Relaxed structures: P4/ncc Sr3SiO5(101) on Fm-3m SrSe(100)

2 cells of Sr3SiO5(101) on 9 of SrSe(100), with [010] along [011]; the film is strained by +3.5% and −3.9% in the plane and +0.4% along its normal. The learned potential PET-MAD placed the film on the substrate, for up to three pairs of terminations. DFT then relaxed up to 6 Å on each side of the interface, with the rest of the substrate held and the rest of the film rigid, and the same atoms of each slab alone.

The strained slab of P4/ncc Sr3SiO5(101) alone (140 O, 28 Si and 84 Sr atoms), relaxed in r2SCAN+rVV10:
252
Lattice="13.2608 0 0 0 13.2608 0 0 0 33.6" pbc="T T F"
O 1.239 4.019 7.058
O 7.868 4.02 7.058
O 3.034 0.927 7.184
O 9.665 0.928 7.185
O 6.509 8.831 7.196
O 13.14 8.831 7.196
Sr 3.314 4.747 7.534
Sr 9.944 4.748 7.534
O 2.088 7.167 7.799
O 8.719 7.168 7.799
Sr 0.08 11.354 7.76
Sr 6.71 11.354 7.76
O 5.516 0.251 7.886
O 12.146 0.251 7.886
Sr 0.892 1.948 7.886
Sr 7.521 1.948 7.886
Si 4.319 1.411 8.046
Si 10.949 1.412 8.047
O 4.932 2.915 7.963
O 11.563 2.916 7.963
Si 1.165 8.482 8.124
Si 7.796 8.482 8.124
O 2.125 9.841 8.178
O 8.755 9.842 8.178
Sr 0.119 5.489 8.341
Sr 6.75 5.491 8.342
Sr 4.352 8.408 8.284
Sr 10.983 8.408 8.284
Sr 3.26 12.041 8.57
Sr 9.89 12.041 8.57
O 4.608 6.235 9.209
O 11.239 6.235 9.209
O 5.229 10.578 9.477
O 11.859 10.578 9.477
O 3.843 1.181 9.614
O 10.474 1.181 9.615
O 0.591 8.14 9.64
O 7.222 8.14 9.64
O 1.222 12.348 9.635
O 7.852 12.348 9.635
O 2.42 4.099 9.847
O 9.05 4.099 9.847
O 0.492 2.269 10.54
O 7.122 2.269 10.54
Sr 5.795 0.081 10.601
Sr 12.425 0.081 10.602
Sr 2.482 6.62 10.576
Sr 9.113 6.62 10.576
Sr 4.616 3.476 10.847
Sr 11.246 3.476 10.847
O 3.593 8.927 10.81
O 10.224 8.927 10.81
Si 1.305 3.644 10.943
Si 7.935 3.645 10.943
Si 4.569 10.243 10.946
Si 11.2 10.243 10.946
O 0.27 4.92 10.988
O 6.901 4.92 10.988
Sr 1.287 10.202 11.009
Sr 7.917 10.202 11.009
O 3.769 11.62 11.313
O 10.399 11.62 11.314
Sr 2.448 0.566 11.407
Sr 9.078 0.567 11.407
Sr 5.808 7.128 11.358
Sr 12.438 7.127 11.358
O 5.628 9.806 12.104
O 12.259 9.806 12.104
O 4.584 1.452 12.36
O 11.214 1.452 12.36
O 1.991 3.322 12.406
O 8.621 3.322 12.406
O 3.846 5.737 12.43
O 10.477 5.737 12.43
O 1.27 7.577 12.582
O 7.901 7.577 12.582
O 0.215 12.594 12.706
O 6.845 12.594 12.706
Sr 0.039 1.938 13.498
Sr 6.669 1.938 13.498
Sr 3.357 8.592 13.496
Sr 9.987 8.592 13.496
O 1.962 10.698 13.522
O 8.592 10.698 13.522
O 5.621 4.234 13.795
O 12.251 4.234 13.795
Sr 1.272 5.474 13.892
Si 4.568 5.487 13.873
Sr 7.903 5.474 13.892
Si 11.198 5.487 13.873
Si 1.253 12.132 13.882
Sr 4.589 12.14 13.865
Si 7.883 12.132 13.882
Sr 11.219 12.14 13.865
O 2.305 0.124 13.957
O 8.935 0.124 13.957
O 5.278 6.92 14.231
O 11.908 6.92 14.231
Sr 3.354 2.417 14.257
Sr 9.984 2.417 14.257
Sr 0.042 9.025 14.261
Sr 6.672 9.025 14.261
O 3.533 5.026 15.052
O 10.163 5.026 15.052
O 4.586 10.043 15.172
O 11.216 10.043 15.172
O 5.308 1.037 15.35
O 11.938 1.037 15.35
O 0.534 11.882 15.326
O 7.165 11.882 15.326
O 1.257 2.873 15.5
O 7.887 2.873 15.5
O 2.311 7.888 15.624
O 8.941 7.888 15.624
Sr 5.799 3.888 16.412
Sr 12.429 3.888 16.412
O 0.562 5.995 16.438
O 7.192 5.995 16.438
Sr 2.486 10.498 16.415
Sr 9.116 10.498 16.415
O 3.537 12.79 16.714
O 10.168 12.79 16.714
Sr 1.255 0.77 16.811
Si 4.588 0.783 16.793
Sr 7.885 0.77 16.811
Si 11.219 0.783 16.793
Si 1.272 7.427 16.799
Sr 4.567 7.436 16.783
Si 7.902 7.427 16.799
Sr 11.197 7.436 16.783
O 0.221 8.682 16.875
O 6.851 8.682 16.875
O 3.877 2.216 17.152
O 10.507 2.216 17.152
Sr 2.483 4.32 17.179
Sr 9.113 4.32 17.179
Sr 5.801 10.975 17.177
Sr 12.432 10.975 17.177
O 5.625 0.322 17.97
O 12.255 0.322 17.97
O 4.571 5.339 18.092
O 11.201 5.339 18.092
O 1.991 7.175 18.243
O 8.621 7.175 18.243
O 3.846 9.589 18.267
O 10.477 9.589 18.267
O 1.27 11.429 18.419
O 7.901 11.429 18.419
O 0.215 3.185 18.544
O 6.845 3.185 18.544
Sr 0.039 5.79 19.335
Sr 6.669 5.79 19.335
Sr 3.357 12.444 19.333
Sr 9.987 12.444 19.333
O 1.962 1.289 19.359
O 8.592 1.289 19.359
O 5.621 8.087 19.632
O 12.251 8.087 19.632
Si 1.253 2.723 19.719
Sr 4.589 2.732 19.702
Si 7.883 2.723 19.719
Sr 11.219 2.732 19.702
Sr 1.272 9.326 19.73
Si 4.568 9.339 19.71
Sr 7.903 9.326 19.73
Si 11.198 9.339 19.71
O 2.305 3.977 19.794
O 8.935 3.977 19.794
Sr 3.354 6.269 20.094
Sr 9.984 6.269 20.094
O 5.278 10.773 20.069
O 11.908 10.773 20.069
Sr 0.042 12.877 20.098
Sr 6.672 12.877 20.098
O 3.533 8.879 20.889
O 10.163 8.879 20.889
O 4.586 0.634 21.009
O 11.216 0.634 21.009
O 0.534 2.474 21.164
O 7.165 2.474 21.164
O 5.308 4.889 21.187
O 11.938 4.889 21.187
O 1.257 6.725 21.337
O 7.887 6.725 21.337
O 2.311 11.74 21.461
O 8.941 11.74 21.461
Sr 2.504 1.109 22.242
Sr 9.134 1.109 22.242
Sr 5.769 7.657 22.206
Sr 12.399 7.657 22.206
O 0.492 9.872 22.249
O 7.123 9.872 22.249
O 3.591 3.314 22.63
O 10.221 3.314 22.63
Si 1.27 11.257 22.626
Sr 4.603 11.3 22.589
Si 7.901 11.257 22.626
Sr 11.233 11.3 22.589
Si 4.636 4.582 22.66
Si 11.267 4.582 22.66
Sr 1.321 4.74 22.8
Sr 7.951 4.74 22.8
O 0.276 12.557 22.781
O 6.907 12.557 22.781
Sr 5.812 1.606 23.015
Sr 12.443 1.606 23.015
Sr 2.488 8.142 23.009
Sr 9.118 8.142 23.009
O 3.843 5.967 23.074
O 10.473 5.967 23.074
O 5.751 4.118 23.752
O 12.381 4.118 23.752
O 3.923 0.105 23.965
O 10.553 0.105 23.965
O 0.521 7.096 24.026
O 7.152 7.096 24.026
O 4.547 9.163 23.953
O 11.178 9.163 23.953
O 1.933 10.923 24.095
O 8.564 10.923 24.095
O 1.3 1.997 24.398
O 7.93 1.997 24.398
Sr 6.586 9.465 25.027
Sr 13.217 9.465 25.027
Sr 3.444 2.715 25.256
Sr 10.075 2.715 25.256
Sr 1.051 13.081 25.303
Sr 7.682 13.081 25.303
O 5.449 11.649 25.424
O 12.079 11.649 25.424
Si 4.499 13.011 25.48
Si 11.129 13.011 25.48
Si 1.004 6.841 25.588
Si 7.634 6.841 25.588
O 1.596 5.329 25.658
O 8.226 5.329 25.658
Sr 4.223 6.28 25.728
Sr 10.853 6.28 25.728
O 2.22 7.983 25.747
O 8.85 7.983 25.747
O 5.429 1.058 25.808
O 12.059 1.058 25.808
Sr 3.41 10.139 25.825
Sr 10.04 10.139 25.825
Sr 0 3.47 26.079
Sr 6.63 3.47 26.079
O 6.349 7.332 26.449
O 12.98 7.332 26.449
O 3.204 12.675 26.402
O 9.835 12.675 26.402
O 4.552 4.199 26.541
O 11.183 4.199 26.541

The interface (140 O, 54 Se, 28 Si and 138 Sr atoms), relaxed in r2SCAN+rVV10:
360
Lattice="13.2608 0 0 0 13.2608 0 0 0 51.2" pbc="T T F"
Se 0.001 0.004 6.817
Se 4.421 0.004 6.817
Se 8.841 0.004 6.817
Se 0.001 4.425 6.817
Se 4.421 4.425 6.817
Se 8.841 4.425 6.817
Se 0.001 8.845 6.817
Se 4.421 8.845 6.817
Se 8.841 8.845 6.817
Sr 2.212 2.214 6.898
Sr 6.632 2.214 6.898
Sr 11.052 2.214 6.898
Sr 2.212 6.634 6.898
Sr 6.632 6.634 6.898
Sr 11.052 6.634 6.898
Sr 2.212 11.054 6.898
Sr 6.632 11.054 6.898
Sr 11.052 11.054 6.898
Sr 0.005 0.005 9.936
Sr 4.425 0.005 9.936
Sr 8.845 0.005 9.936
Sr 0.005 4.425 9.936
Sr 4.425 4.425 9.936
Sr 8.845 4.425 9.936
Sr 0.005 8.845 9.936
Sr 4.425 8.845 9.936
Sr 8.845 8.845 9.936
Se 2.211 2.214 9.961
Se 6.631 2.214 9.961
Se 11.051 2.214 9.961
Se 2.211 6.634 9.961
Se 6.631 6.634 9.961
Se 11.051 6.634 9.961
Se 2.211 11.054 9.961
Se 6.631 11.054 9.961
Se 11.051 11.054 9.961
Se 0 0 13.072
Se 4.42 0 13.072
Se 8.841 0 13.072
Sr 2.21 2.21 13.072
Sr 6.63 2.21 13.072
Sr 11.051 2.21 13.072
Se 0 4.42 13.072
Se 4.42 4.42 13.072
Se 8.841 4.42 13.072
Sr 2.21 6.63 13.072
Sr 6.63 6.63 13.072
Sr 11.051 6.63 13.072
Se 0 8.841 13.072
Se 4.42 8.841 13.072
Se 8.841 8.841 13.072
Sr 2.21 11.051 13.072
Sr 6.63 11.051 13.072
Sr 11.051 11.051 13.072
Sr 0 0 16.197
Sr 4.42 0 16.197
Sr 8.841 0 16.197
Se 2.21 2.21 16.197
Se 6.63 2.21 16.197
Se 11.051 2.21 16.197
Sr 0 4.42 16.197
Sr 4.42 4.42 16.197
Sr 8.841 4.42 16.197
Se 2.21 6.63 16.197
Se 6.63 6.63 16.197
Se 11.051 6.63 16.197
Sr 0 8.841 16.197
Sr 4.42 8.841 16.197
Sr 8.841 8.841 16.197
Se 2.21 11.051 16.197
Se 6.63 11.051 16.197
Se 11.051 11.051 16.197
Se 4.394 0.016 19.242
Sr 11.011 11.028 19.223
Se 0.027 13.229 19.181
Se 8.87 0.063 19.272
Sr 2.215 2.212 19.297
Sr 11.079 2.211 19.322
Se 0.023 4.473 19.339
Se 4.507 8.827 19.334
Se 8.794 8.775 19.335
Se 13.235 8.822 19.339
Sr 2.236 10.965 19.274
Sr 6.657 11.114 19.267
Sr 6.634 2.187 19.424
Se 8.852 4.433 19.394
Sr 6.608 6.579 19.366
Sr 2.247 6.692 19.357
Sr 11.06 6.66 19.379
Se 4.42 4.4 19.489
Sr 0.035 13.04 22.079
Se 10.975 11.046 22.171
Se 6.705 11.25 22.248
Se 2.199 10.902 22.327
Sr 4.236 13.139 22.323
Se 2.037 2.06 22.413
Se 11.332 2.204 22.427
Sr 0.182 4.49 22.374
Se 2.277 6.828 22.434
Sr 8.706 9.023 22.377
Sr 9.007 0.02 22.536
Sr 8.945 4.288 22.528
Sr 4.637 9.038 22.518
Sr 13.129 9.018 22.669
Se 6.653 2.17 22.759
Sr 4.238 4.253 22.779
Se 11.05 6.708 22.882
Se 6.617 6.553 23.086
O 3.676 12.985 24.6
O 9.799 13.035 24.726
O 8.897 4.369 24.912
O 2.034 4.463 24.858
O 5.25 9.841 24.867
O 11.992 9.862 24.895
Sr 5.722 0.453 25.338
Sr 11.963 0.529 25.272
O 4.306 2.992 25.26
O 7.824 9.263 25.34
Sr 8.931 6.956 25.398
Sr 2.259 1.238 25.516
Sr 2.244 7.051 25.476
O 1.11 9.255 25.645
Sr 3.129 10.925 25.639
O 0.482 11.956 25.568
Si 6.585 10.305 25.717
Sr 9.812 10.84 25.733
O 11.034 2.788 25.821
Si 13.206 10.428 25.807
Si 3.294 4.131 25.851
O 7.132 11.833 25.858
Sr 6.64 3.994 25.978
Si 10.041 4.066 26.024
O 4.166 5.496 26.103
Sr 0.014 3.936 26.225
Sr 5.483 7.613 26.211
Sr 12.065 7.645 26.201
Sr 8.906 1.109 26.335
O 10.91 5.43 26.28
O 0.225 1.625 27.09
O 6.751 1.805 27.1
O 10.095 8.334 27.092
O 2.662 3.518 27.222
O 3.456 8.229 27.169
O 6.152 9.928 27.282
O 9.221 3.628 27.371
O 1.013 6.155 27.419
O 7.677 6.242 27.422
O 12.732 10.296 27.379
O 11.023 12.955 27.421
O 4.496 12.941 27.458
Sr 4.614 2.259 28.327
Sr 8.045 8.839 28.311
Sr 1.38 8.949 28.303
O 2.443 11.307 28.254
Sr 11.248 2.298 28.408
O 5.933 4.454 28.429
O 9.112 11.23 28.357
Sr 0.157 12.539 28.448
O 12.553 4.43 28.536
Sr 6.708 12.222 28.562
Sr 3.451 5.833 28.713
Si 6.735 5.849 28.723
Si 0.09 5.854 28.748
Si 3.495 12.505 28.666
Si 10.092 12.509 28.688
Sr 10.079 5.801 28.762
O 12.383 7.16 28.83
O 5.754 7.136 28.854
O 9.219 0.614 28.979
O 2.708 0.604 29.121
Sr 1.403 2.705 29.132
Sr 4.663 9.347 29.088
Sr 11.313 9.427 29.111
Sr 7.927 2.779 29.177
O 4.392 11.861 29.886
O 11.004 12.014 29.943
O 3.452 3.683 30.076
O 10.071 3.652 30.123
O 0.886 5.561 30.14
O 7.516 5.561 30.14
O 2.741 7.975 30.164
O 9.372 7.975 30.164
O 0.166 9.815 30.317
O 6.796 9.815 30.317
O 5.74 1.571 30.44
O 12.37 1.571 30.44
Sr 5.564 4.176 31.232
Sr 12.195 4.176 31.232
Sr 2.252 10.83 31.23
Sr 8.882 10.83 31.23
O 0.857 12.936 31.256
O 7.487 12.936 31.256
O 4.516 6.472 31.529
O 11.146 6.472 31.529
Si 0.148 1.109 31.616
Sr 3.484 1.118 31.599
Si 6.778 1.109 31.616
Sr 10.114 1.118 31.599
Sr 0.167 7.712 31.627
Si 3.463 7.725 31.607
Sr 6.798 7.712 31.627
Si 10.093 7.725 31.607
O 1.2 2.363 31.691
O 7.83 2.363 31.691
Sr 2.249 4.655 31.991
Sr 8.879 4.655 31.991
O 4.173 9.159 31.965
O 10.803 9.159 31.965
Sr 5.567 11.263 31.995
Sr 12.197 11.263 31.995
O 2.428 7.264 32.786
O 9.058 7.264 32.786
O 3.481 12.281 32.906
O 10.111 12.281 32.906
O 6.06 0.86 33.061
O 12.69 0.86 33.061
O 4.203 3.275 33.084
O 10.834 3.275 33.084
O 0.152 5.111 33.234
O 6.782 5.111 33.234
O 1.206 10.126 33.358
O 7.836 10.126 33.358
Sr 4.694 6.127 34.146
Sr 11.324 6.127 34.146
Sr 1.381 12.736 34.149
Sr 8.011 12.736 34.149
O 6.087 8.233 34.172
O 12.718 8.233 34.172
O 2.432 1.767 34.448
O 9.063 1.767 34.448
Sr 0.15 3.008 34.546
Si 3.483 3.021 34.527
Sr 6.78 3.008 34.546
Si 10.114 3.021 34.527
Si 0.167 9.665 34.533
Sr 3.462 9.674 34.517
Si 6.797 9.665 34.533
Sr 10.092 9.674 34.517
O 5.746 10.92 34.609
O 12.377 10.92 34.609
O 2.772 4.454 34.886
O 9.402 4.454 34.886
Sr 1.378 6.558 34.913
Sr 8.008 6.558 34.913
Sr 4.696 13.213 34.911
Sr 11.327 13.213 34.911
O 4.52 2.56 35.704
O 11.15 2.56 35.704
O 3.466 7.577 35.826
O 10.097 7.577 35.826
O 0.886 9.413 35.977
O 7.516 9.413 35.977
O 2.741 11.827 36.001
O 9.372 11.827 36.001
O 0.166 0.407 36.154
O 6.796 0.407 36.154
O 5.74 5.423 36.278
O 12.37 5.423 36.278
Sr 2.252 1.421 37.067
Sr 8.882 1.421 37.067
O 0.857 3.527 37.093
O 7.487 3.527 37.093
Sr 5.564 8.029 37.069
Sr 12.195 8.029 37.069
Sr 3.484 4.97 37.436
Sr 10.114 4.97 37.436
O 4.516 10.325 37.366
O 11.146 10.325 37.366
Si 3.463 11.577 37.444
Si 10.093 11.577 37.444
Si 0.148 4.962 37.453
Si 6.778 4.962 37.453
O 1.2 6.215 37.529
O 7.83 6.215 37.529
Sr 0.167 11.564 37.464
Sr 6.798 11.564 37.464
Sr 5.567 1.854 37.832
Sr 12.197 1.854 37.832
Sr 2.249 8.507 37.828
Sr 8.879 8.507 37.828
O 4.173 13.011 37.803
O 10.803 13.011 37.803
O 2.428 11.117 38.623
O 9.058 11.117 38.623
O 3.481 2.873 38.743
O 10.111 2.873 38.743
O 6.06 4.712 38.898
O 12.69 4.712 38.898
O 4.203 7.127 38.921
O 10.834 7.127 38.921
O 0.152 8.964 39.071
O 6.782 8.964 39.071
O 1.206 0.718 39.195
O 7.836 0.718 39.195
Sr 1.355 3.292 39.926
Sr 7.985 3.292 39.926
Sr 4.723 9.942 39.959
Sr 11.353 9.942 39.959
O 5.998 12.083 40.015
O 12.629 12.083 40.015
O 2.459 5.548 40.227
O 9.09 5.548 40.227
Si 3.437 6.843 40.337
Si 10.068 6.843 40.337
Si 0.223 0.176 40.39
Si 6.854 0.176 40.39
Sr 0.16 6.875 40.386
Sr 6.79 6.875 40.386
Sr 3.447 0.287 40.558
Sr 10.077 0.287 40.558
O 2.663 8.259 40.616
O 9.294 8.259 40.616
O 5.84 1.44 40.693
O 12.47 1.44 40.693
Sr 4.72 3.783 40.736
Sr 11.35 3.783 40.736
Sr 1.361 10.402 40.767
Sr 7.992 10.402 40.767
O 2.805 2.544 41.64
O 9.435 2.544 41.64
O 4.362 6.486 41.657
O 10.992 6.486 41.657
O 1.123 12.965 41.665
O 7.753 12.965 41.665
O 0.147 4.508 41.893
O 6.777 4.508 41.893
O 6.03 9.113 41.865
O 12.661 9.113 41.865
O 3.519 11.014 42.007
O 10.149 11.014 42.007
Sr 2.184 5.02 42.773
Sr 8.815 5.02 42.773
O 1.02 7.23 43.046
O 7.65 7.23 43.046
Sr 3.401 8.745 42.981
Sr 10.031 8.745 42.981
Sr 5.677 11.668 42.974
Sr 12.307 11.668 42.974
Si 3.238 2.341 43.23
Si 9.868 2.341 43.23
O 3.855 0.837 43.321
O 10.485 0.837 43.321
Si 0.11 8.607 43.278
Si 6.74 8.607 43.278
Sr 6.439 1.848 43.406
Sr 13.069 1.848 43.406
O 4.398 3.529 43.421
O 11.028 3.529 43.421
Sr 5.629 5.681 43.575
Sr 12.259 5.681 43.575
O 1.119 9.86 43.612
O 7.749 9.86 43.612
Sr 2.188 12.314 43.907
Sr 8.819 12.314 43.907
O 1.945 2.791 44.082
O 8.575 2.791 44.082
O 5.481 8.191 44.226
O 12.112 8.191 44.226
O 0.124 13.049 44.389
O 6.754 13.049 44.389

The strained slab of P4/ncc Sr3SiO5(101) alone (140 O, 28 Si and 84 Sr atoms), relaxed in r2SCAN+rVV10:
252
Lattice="13.2608 0 0 0 13.2608 0 0 0 33.6" pbc="T T F"
O 3.436 12.891 6.971
O 10.065 12.896 6.969
O 2.144 4.492 7.124
O 8.774 4.491 7.125
O 5.248 9.876 7.228
O 11.877 9.881 7.229
Sr 5.506 0.367 7.438
Sr 12.137 0.367 7.439
O 4.386 2.81 7.743
O 11.017 2.811 7.742
Sr 2.3 6.998 7.736
Sr 8.931 6.998 7.737
O 1.062 9.148 7.905
O 7.693 9.147 7.905
Sr 3.1 10.818 7.9
Sr 9.728 10.824 7.897
O 0.526 11.843 7.98
O 7.155 11.842 7.976
Si 3.407 4.087 8.069
Si 10.038 4.088 8.068
Si 6.535 10.34 8.083
Si 13.165 10.342 8.085
Sr 0.049 3.954 8.337
Sr 6.678 3.954 8.337
O 4.341 5.455 8.256
O 10.972 5.456 8.253
Sr 2.366 1.032 8.359
Sr 8.998 1.04 8.357
Sr 5.493 7.665 8.545
Sr 12.123 7.667 8.545
O 0.198 1.706 9.303
O 6.829 1.706 9.303
O 3.457 8.164 9.429
O 10.087 8.16 9.432
O 2.728 3.632 9.511
O 9.36 3.633 9.512
O 1.037 6.205 9.659
O 7.666 6.204 9.659
O 6.101 10.155 9.675
O 12.732 10.155 9.676
O 4.486 12.997 9.703
O 11.116 12.996 9.702
O 2.508 11.259 10.538
O 9.138 11.259 10.536
Sr 4.665 2.288 10.564
Sr 11.296 2.288 10.565
Sr 1.397 8.907 10.57
Sr 8.028 8.908 10.57
O 5.946 4.45 10.714
O 12.576 4.451 10.714
Sr 0.126 12.406 10.762
Sr 6.758 12.408 10.76
Si 3.502 12.516 10.911
Si 10.132 12.517 10.91
Sr 3.472 5.806 10.958
Sr 10.103 5.808 10.958
Si 0.116 5.856 10.982
Si 6.746 5.856 10.982
O 5.777 7.156 11.099
O 12.408 7.156 11.099
O 2.627 0.612 11.229
O 9.258 0.612 11.228
Sr 1.396 2.763 11.374
Sr 8.027 2.763 11.374
Sr 4.669 9.401 11.393
Sr 11.299 9.4 11.393
O 4.384 11.973 12.178
O 11.014 11.973 12.176
O 3.465 3.668 12.341
O 10.095 3.667 12.342
O 0.901 5.564 12.386
O 7.531 5.564 12.386
O 2.756 7.978 12.41
O 9.386 7.978 12.41
O 0.18 9.819 12.563
O 6.811 9.819 12.563
O 5.755 1.575 12.687
O 12.385 1.575 12.687
Sr 5.579 4.18 13.479
Sr 12.21 4.18 13.479
Sr 2.267 10.833 13.476
Sr 8.897 10.833 13.476
O 0.872 12.939 13.502
O 7.502 12.939 13.502
Sr 3.499 1.121 13.845
Sr 10.129 1.121 13.845
O 4.531 6.476 13.775
O 11.161 6.476 13.775
Si 0.163 1.113 13.862
Si 6.793 1.113 13.862
O 1.215 2.366 13.938
O 7.845 2.366 13.938
Sr 0.182 7.715 13.873
Si 3.478 7.728 13.853
Sr 6.813 7.715 13.873
Si 10.108 7.728 13.853
Sr 2.264 4.658 14.238
Sr 8.894 4.658 14.238
O 4.188 9.162 14.212
O 10.818 9.162 14.212
Sr 5.582 11.266 14.241
Sr 12.212 11.266 14.241
O 2.443 7.268 15.032
O 9.073 7.268 15.032
O 3.496 12.284 15.152
O 10.126 12.284 15.152
O 6.074 0.863 15.307
O 12.705 0.863 15.307
O 4.218 3.278 15.33
O 10.848 3.278 15.33
O 0.167 5.115 15.48
O 6.797 5.115 15.48
O 1.221 10.13 15.604
O 7.851 10.13 15.604
Sr 4.708 6.13 16.393
Sr 11.339 6.13 16.393
O 6.102 8.236 16.418
O 12.733 8.236 16.418
Sr 1.396 12.739 16.396
Sr 8.026 12.739 16.396
O 2.447 1.771 16.695
O 9.077 1.771 16.695
Sr 0.165 3.011 16.792
Si 3.498 3.025 16.773
Sr 6.795 3.011 16.792
Si 10.129 3.025 16.773
Si 0.182 9.669 16.78
Sr 3.476 9.677 16.764
Si 6.812 9.669 16.78
Sr 10.107 9.677 16.764
O 5.761 10.923 16.855
O 12.391 10.923 16.855
O 2.787 4.457 17.133
O 9.417 4.457 17.133
Sr 1.393 6.562 17.16
Sr 8.023 6.562 17.16
Sr 4.711 13.216 17.158
Sr 11.342 13.216 17.158
O 4.535 2.564 17.95
O 11.165 2.564 17.95
O 3.481 7.58 18.073
O 10.111 7.58 18.073
O 0.901 9.416 18.223
O 7.531 9.416 18.223
O 2.756 11.831 18.248
O 9.386 11.831 18.248
O 0.18 0.41 18.4
O 6.811 0.41 18.4
O 5.755 5.427 18.524
O 12.385 5.427 18.524
Sr 2.267 1.425 19.314
Sr 8.897 1.425 19.314
O 0.872 3.531 19.34
O 7.502 3.531 19.34
Sr 5.579 8.032 19.316
Sr 12.21 8.032 19.316
O 4.531 10.328 19.613
O 11.161 10.328 19.613
Si 0.163 4.965 19.699
Sr 3.499 4.973 19.683
Si 6.793 4.965 19.699
Sr 10.129 4.973 19.683
Sr 0.182 11.568 19.71
Si 3.478 11.581 19.691
Sr 6.813 11.568 19.71
Si 10.108 11.581 19.691
O 1.215 6.218 19.775
O 7.845 6.218 19.775
O 4.188 13.014 20.049
O 10.818 13.014 20.049
Sr 5.582 1.858 20.079
Sr 12.212 1.858 20.079
Sr 2.264 8.511 20.075
Sr 8.894 8.511 20.075
O 2.443 11.12 20.869
O 9.073 11.12 20.869
O 3.496 2.876 20.99
O 10.126 2.876 20.99
O 6.074 4.716 21.144
O 12.705 4.716 21.144
O 4.218 7.13 21.167
O 10.848 7.13 21.167
O 0.167 8.967 21.317
O 6.797 8.967 21.317
O 1.221 0.721 21.442
O 7.851 0.721 21.442
Sr 1.369 3.295 22.172
Sr 8 3.295 22.172
Sr 4.737 9.945 22.205
Sr 11.368 9.945 22.205
O 6.013 12.087 22.262
O 12.643 12.087 22.262
O 2.474 5.552 22.474
O 9.104 5.552 22.474
Si 0.238 0.18 22.636
Si 6.869 0.18 22.636
Si 3.452 6.847 22.583
Si 10.082 6.847 22.583
Sr 0.174 6.878 22.633
Sr 6.805 6.878 22.633
Sr 3.461 0.29 22.804
Sr 10.092 0.29 22.804
O 5.855 1.444 22.94
O 12.485 1.444 22.94
O 2.678 8.263 22.863
O 9.309 8.263 22.863
Sr 4.734 3.786 22.982
Sr 11.365 3.786 22.982
Sr 1.376 10.405 23.013
Sr 8.006 10.405 23.013
O 2.82 2.548 23.886
O 9.45 2.548 23.886
O 4.377 6.489 23.903
O 11.007 6.489 23.903
O 1.137 12.968 23.912
O 7.768 12.968 23.912
O 0.162 4.511 24.139
O 6.792 4.511 24.139
O 6.045 9.117 24.111
O 12.675 9.117 24.111
O 3.534 11.018 24.253
O 10.164 11.018 24.253
Sr 2.199 5.024 25.019
Sr 8.829 5.024 25.019
Sr 3.416 8.749 25.227
Sr 10.046 8.749 25.227
Sr 5.692 11.671 25.22
Sr 12.322 11.671 25.22
O 1.034 7.233 25.292
O 7.665 7.233 25.292
Si 3.253 2.344 25.476
Si 9.883 2.344 25.476
Si 0.125 8.611 25.525
Si 6.755 8.611 25.525
O 3.869 0.84 25.567
O 10.5 0.84 25.567
Sr 6.454 1.852 25.652
Sr 13.084 1.852 25.652
O 4.413 3.533 25.667
O 11.043 3.533 25.667
Sr 5.644 5.684 25.821
Sr 12.274 5.684 25.821
O 1.133 9.864 25.858
O 7.764 9.864 25.858
Sr 2.203 12.317 26.153
Sr 8.834 12.317 26.153
O 1.96 2.794 26.329
O 8.59 2.794 26.329
O 5.496 8.194 26.473
O 12.126 8.194 26.473
O 0.139 13.052 26.635
O 6.769 13.052 26.635
